Relaxed structures from a DFT study of the aqueous equilibrium [Ni(H2O)6]²⁺ + C6H5O⁻ ⇌ [Ni(C6H5O)(H2O)5]⁺ + H2O; ligand, in any protonation state: phenolate

They can include metastable forms and fragments. Learned potentials proposed many of the starting structures.

A dissolved species (6 C, 15 H, 1 Ni and 6 O atoms, charge +1, triplet), relaxed in B3LYP-D4 in a continuum of water:
28
pbc="F F F"
Ni -1.446 -0.672 -0.13
O -0.225 0.021 1.297
C 0.952 0.537 0.957
C 1.108 1.927 0.726
C 2.343 2.458 0.347
C 3.463 1.631 0.186
C 3.329 0.257 0.421
C 2.098 -0.286 0.802
H 0.241 2.58 0.86
H 2.433 3.535 0.175
H 4.426 2.052 -0.113
H 4.194 -0.403 0.309
H 2.003 -1.357 1.001
O -1.511 -2.542 0.843
O -1.486 1.131 -1.232
O -2.862 -1.442 -1.498
O -3.073 0.023 1.017
O 0.099 -1.348 -1.398
H -1.312 -3.3 0.269
H -0.828 -2.561 1.534
H -0.677 1.65 -1.084
H -2.21 1.711 -0.946
H -2.657 -2.336 -1.817
H -2.936 -0.9 -2.3
H -3.742 -0.653 1.212
H -2.758 0.329 1.884
H 0.971 -1.096 -1.041
H 0.063 -0.947 -2.281

A dissolved species (6 C, 15 H, 1 Ni and 6 O atoms, charge +1, triplet), relaxed in B3LYP-D4 in a continuum of water:
28
pbc="F F F"
Ni 1.206 -0.962 -0.32
O -0.795 -0.959 -0.327
C -1.445 0.133 0.063
C -1.796 1.151 -0.859
C -2.458 2.307 -0.437
C -2.795 2.49 0.91
C -2.467 1.488 1.832
C -1.805 0.327 1.421
H -1.55 1.008 -1.916
H -2.716 3.076 -1.172
H -3.311 3.396 1.236
H -2.731 1.609 2.887
H -1.566 -0.459 2.143
O 1.182 -2.782 0.752
O 3.309 -1.148 -0.371
O 1.176 -1.936 -2.189
O 1.411 0.892 -1.311
O 1.356 0.077 1.513
H 0.257 -3.03 0.918
H 1.561 -3.533 0.267
H 3.757 -0.335 -0.656
H 3.702 -1.364 0.49
H 0.27 -2.206 -2.411
H 1.706 -2.748 -2.238
H 0.612 1.435 -1.188
H 1.491 0.784 -2.273
H 1.95 0.843 1.46
H 0.491 0.444 1.774

A dissolved species (6 C, 15 H, 1 Ni and 6 O atoms, charge +1, triplet), relaxed in B3LYP-D4 in a continuum of water:
28
pbc="F F F"
Ni -0.781 -0.869 1.056
O -0.751 0.994 0.324
C 0.149 1.311 -0.601
C -0.132 1.167 -1.983
C 0.829 1.476 -2.949
C 2.097 1.942 -2.576
C 2.386 2.103 -1.216
C 1.432 1.797 -0.241
H -1.125 0.818 -2.282
H 0.584 1.354 -4.008
H 2.846 2.181 -3.335
H 3.367 2.476 -0.907
H 1.657 1.944 0.82
O 1.32 -1.019 1.17
O -0.868 -0.105 3.021
O -0.872 -2.797 1.921
O -0.696 -1.817 -0.829
O -2.888 -0.826 0.938
H 1.746 -0.301 0.665
H 1.667 -1.84 0.786
H -0.832 0.866 2.985
H -0.107 -0.363 3.567
H -1.495 -2.871 2.663
H -1.14 -3.489 1.295
H -0.331 -1.216 -1.502
H -1.576 -2.058 -1.162
H -3.334 -0.892 1.798
H -3.154 0.037 0.58

A dissolved species with 12 outer waters (6 C, 39 H, 1 Ni and 18 O atoms, charge +1, triplet), relaxed in B3LYP-D4 in a continuum of water:
64
pbc="F F F"
Ni -0.239 -1.049 -0.054
O 0.66 -0.217 1.629
C 1.795 0.484 1.462
C 1.767 1.888 1.321
C 2.949 2.605 1.121
C 4.185 1.947 1.052
C 4.223 0.557 1.203
C 3.045 -0.17 1.411
H 0.807 2.405 1.364
H 2.905 3.693 1.017
H 5.105 2.512 0.89
H 5.179 0.027 1.162
H 3.078 -1.255 1.54
O -0.108 -3.011 0.734
O -0.476 0.798 -0.923
O -1.196 -1.956 -1.707
O -2.167 -0.78 0.768
O 1.589 -1.318 -1.101
H 0.47 -3.561 0.149
H 0.312 -2.987 1.625
H 0.323 1.256 -1.258
H -0.938 1.461 -0.365
H -0.734 -2.764 -1.982
H -1.213 -1.375 -2.512
H -2.512 -1.647 1.108
H -2.102 -0.185 1.551
H 2.341 -0.964 -0.595
H 1.593 -0.825 -1.977
O -0.889 3.825 -1.77
H -1.21 3.601 -0.867
H -1.041 4.776 -1.88
O -1.853 -2.561 4.214
H -1.877 -3.239 4.905
H -0.899 -2.473 3.97
O -2.508 1.965 -3.077
H -1.941 2.683 -2.708
H -3.078 2.392 -3.734
O -2.74 -3.267 1.684
H -1.873 -3.475 1.277
H -2.51 -3.097 2.629
O 1.535 0.027 -3.388
H 1.593 0.939 -3.03
H 0.59 -0.069 -3.651
O 1.462 -4.068 -1.213
H 1.707 -3.12 -1.313
H 2.286 -4.528 -0.995
O 1.505 2.478 -2.026
H 0.752 3.112 -1.959
H 2.063 2.645 -1.249
O -1.966 2.698 0.53
H -1.776 2.278 1.399
H -2.761 2.226 0.19
O 0.691 -2.28 3.229
H 0.769 -1.428 2.7
H 1.537 -2.408 3.682
O -3.8 1.005 -0.735
H -3.268 0.272 -0.358
H -3.374 1.233 -1.59
O -1.182 -0.287 -3.842
H -1.671 0.548 -3.622
H -1.54 -0.593 -4.689
O -1.398 1.033 2.656
H -0.531 0.609 2.377
H -1.446 0.98 3.621
